Relaxed structures from a DFT study of NO adsorbed on Si-terminated tetragonal WSi2(112)

They can include metastable forms and reference structures, such as a clean host or a free molecule. Learned potentials proposed many of the starting structures, and made any amorphous part.

A slab (NOSi60W24), relaxed in rev-vdW-DF2 with the first 48 atoms held:
86
Lattice="12.8777 0 0 -3.2607 9.6582 0 0 0 22.5" pbc="T T F"
Si 3.079 3.092 6
Si 9.518 3.092 6
Si -0.154 6.311 6
Si 6.285 6.311 6
Si 3.051 9.531 6
Si 9.49 9.531 6
Si 5.51 2.3 6.67
Si 11.949 2.3 6.67
Si 2.276 5.519 6.67
Si 8.715 5.519 6.67
Si -0.957 8.739 6.67
Si 5.482 8.739 6.67
W 1.479 1.485 7.322
W 7.918 1.485 7.322
W 4.685 4.705 7.322
W 11.124 4.705 7.322
W 1.451 7.924 7.322
W 7.89 7.924 7.322
Si 3.887 0.671 7.973
Si 10.326 0.671 7.973
Si 0.654 3.89 7.973
Si 7.093 3.89 7.973
Si 3.86 7.109 7.973
Si 10.299 7.109 7.973
Si 3.085 3.098 8.643
Si 9.524 3.098 8.643
Si -0.148 6.317 8.643
Si 6.29 6.317 8.643
Si 3.057 9.537 8.643
Si 9.496 9.537 8.643
W 5.493 2.283 9.294
W 11.932 2.283 9.294
W 2.26 5.503 9.294
W 8.699 5.503 9.294
W -0.973 8.722 9.294
W 5.465 8.722 9.294
Si 1.462 1.468 9.946
Si 7.901 1.468 9.946
Si 4.668 4.688 9.946
Si 11.107 4.688 9.946
Si 1.435 7.907 9.946
Si 7.874 7.907 9.946
Si 3.893 0.676 10.616
Si 10.332 0.676 10.616
Si 0.66 3.896 10.616
Si 7.099 3.896 10.616
Si 3.866 7.115 10.616
Si 10.304 7.115 10.616
W 3.08 3.093 11.279
W 9.514 3.089 11.264
W -0.159 6.305 11.265
W 6.277 6.305 11.288
W 3.052 9.527 11.29
W 9.484 9.522 11.263
Si 5.492 2.296 11.892
Si 11.958 2.307 11.873
Si 2.272 5.512 11.877
Si 8.726 5.505 11.878
Si 5.478 8.72 11.884
Si -0.986 8.754 11.873
Si 7.962 1.501 12.58
Si 1.393 7.847 12.611
Si 4.686 4.663 12.745
Si 1.442 1.454 12.81
Si 11.088 4.684 12.806
Si 7.861 7.904 12.772
W 3.927 0.708 13.197
W 10.364 0.695 13.159
W 0.684 3.921 13.176
W 7.124 3.902 13.193
W 10.322 7.138 13.172
W 3.895 7.181 13.221
Si 3.077 3.02 13.905
Si 9.484 3.077 13.889
Si -0.152 6.252 13.898
Si 6.231 6.294 13.925
Si 9.486 9.513 13.882
Si 2.706 9.198 14.056
Si 5.924 2.083 14.435
Si 11.933 2.398 14.364
Si 2.595 5.35 14.36
Si 8.604 5.741 14.358
Si -0.74 8.614 14.352
Si 5.436 9.045 14.462
N 6.585 0.619 15.304
O 7.969 0.368 15.692

A slab (NOSi60W24), relaxed in rev-vdW-DF2 with the first 48 atoms held:
86
Lattice="12.8777 0 0 -3.2607 9.6582 0 0 0 22.5" pbc="T T F"
Si 3.079 3.092 6
Si 9.518 3.092 6
Si -0.154 6.311 6
Si 6.285 6.311 6
Si 3.051 9.531 6
Si 9.49 9.531 6
Si 5.51 2.3 6.67
Si 11.949 2.3 6.67
Si 2.276 5.519 6.67
Si 8.715 5.519 6.67
Si -0.957 8.739 6.67
Si 5.482 8.739 6.67
W 1.479 1.485 7.322
W 7.918 1.485 7.322
W 4.685 4.705 7.322
W 11.124 4.705 7.322
W 1.451 7.924 7.322
W 7.89 7.924 7.322
Si 3.887 0.671 7.973
Si 10.326 0.671 7.973
Si 0.654 3.89 7.973
Si 7.093 3.89 7.973
Si 3.86 7.109 7.973
Si 10.299 7.109 7.973
Si 3.085 3.098 8.643
Si 9.524 3.098 8.643
Si -0.148 6.317 8.643
Si 6.29 6.317 8.643
Si 3.057 9.537 8.643
Si 9.496 9.537 8.643
W 5.493 2.283 9.294
W 11.932 2.283 9.294
W 2.26 5.503 9.294
W 8.699 5.503 9.294
W -0.973 8.722 9.294
W 5.465 8.722 9.294
Si 1.462 1.468 9.946
Si 7.901 1.468 9.946
Si 4.668 4.688 9.946
Si 11.107 4.688 9.946
Si 1.435 7.907 9.946
Si 7.874 7.907 9.946
Si 3.893 0.676 10.616
Si 10.332 0.676 10.616
Si 0.66 3.896 10.616
Si 7.099 3.896 10.616
Si 3.866 7.115 10.616
Si 10.304 7.115 10.616
W 3.072 3.091 11.278
W 9.515 3.09 11.271
W -0.157 6.315 11.29
W 6.288 6.31 11.276
W 3.052 9.521 11.266
W 9.488 9.527 11.293
Si 5.504 2.302 11.874
Si 11.949 2.301 11.897
Si 2.277 5.513 11.878
Si 8.709 5.516 11.892
Si -0.975 8.749 11.9
Si 5.48 8.734 11.877
Si 7.887 1.45 12.748
Si 11.105 4.703 12.707
Si 1.478 7.899 12.678
Si 1.486 1.493 12.787
Si 4.673 4.675 12.768
Si 7.87 7.9 12.758
W 3.929 0.688 13.175
W 10.323 0.708 13.174
W 7.127 3.914 13.176
W 0.674 3.951 13.174
W 3.893 7.143 13.18
W 10.337 7.134 13.22
Si 12.665 0.163 13.917
Si 3.093 3.047 13.902
Si 9.506 3.06 13.877
Si -0.147 6.275 13.906
Si 6.304 6.281 13.888
Si 3.051 9.481 13.886
Si 5.705 2.204 14.368
Si 2.452 5.442 14.379
Si 8.851 5.428 14.431
Si 5.611 8.704 14.395
Si 11.899 2.507 14.456
Si -0.495 8.582 14.497
N -2.705 8.489 14.774
O -1.638 8.754 15.753

A slab (NOSi60W24), relaxed in rev-vdW-DF2 with the first 48 atoms held:
86
Lattice="12.8777 0 0 -3.2607 9.6582 0 0 0 22.5" pbc="T T F"
Si 3.079 3.092 6
Si 9.518 3.092 6
Si -0.154 6.311 6
Si 6.285 6.311 6
Si 3.051 9.531 6
Si 9.49 9.531 6
Si 5.51 2.3 6.67
Si 11.949 2.3 6.67
Si 2.276 5.519 6.67
Si 8.715 5.519 6.67
Si -0.957 8.739 6.67
Si 5.482 8.739 6.67
W 1.479 1.485 7.322
W 7.918 1.485 7.322
W 4.685 4.705 7.322
W 11.124 4.705 7.322
W 1.451 7.924 7.322
W 7.89 7.924 7.322
Si 3.887 0.671 7.973
Si 10.326 0.671 7.973
Si 0.654 3.89 7.973
Si 7.093 3.89 7.973
Si 3.86 7.109 7.973
Si 10.299 7.109 7.973
Si 3.085 3.098 8.643
Si 9.524 3.098 8.643
Si -0.148 6.317 8.643
Si 6.29 6.317 8.643
Si 3.057 9.537 8.643
Si 9.496 9.537 8.643
W 5.493 2.283 9.294
W 11.932 2.283 9.294
W 2.26 5.503 9.294
W 8.699 5.503 9.294
W -0.973 8.722 9.294
W 5.465 8.722 9.294
Si 1.462 1.468 9.946
Si 7.901 1.468 9.946
Si 4.668 4.688 9.946
Si 11.107 4.688 9.946
Si 1.435 7.907 9.946
Si 7.874 7.907 9.946
Si 3.893 0.676 10.616
Si 10.332 0.676 10.616
Si 0.66 3.896 10.616
Si 7.099 3.896 10.616
Si 3.866 7.115 10.616
Si 10.304 7.115 10.616
W 3.072 3.083 11.263
W 9.518 3.088 11.29
W -0.158 6.309 11.264
W 6.286 6.313 11.279
W 3.047 9.524 11.265
W 9.482 9.525 11.288
Si 5.48 2.315 11.872
Si 11.944 2.281 11.884
Si 2.288 5.524 11.873
Si 8.697 5.516 11.892
Si -0.947 8.725 11.878
Si 5.478 8.731 11.877
Si 7.859 1.409 12.61
Si 11.167 4.72 12.579
Si 7.891 7.883 12.747
Si 1.45 1.465 12.774
Si 4.646 4.673 12.813
Si 1.416 7.905 12.8
W 3.911 0.698 13.172
W 10.361 0.744 13.221
W 0.692 3.915 13.159
W 7.132 3.928 13.196
W 3.889 7.141 13.176
W 10.329 7.121 13.194
Si 3.073 3.074 13.881
Si 6.282 6.239 13.905
Si -0.191 6.297 13.889
Si 3.056 9.473 13.899
Si 9.436 9.513 13.925
Si 9.171 2.76 14.057
Si 5.722 2.178 14.352
Si 9.128 5.303 14.436
Si 2.241 5.639 14.363
Si 5.797 8.573 14.36
Si -1.067 8.958 14.359
Si 11.901 2.608 14.462
N 9.789 3.839 15.306
O 11.172 3.589 15.693
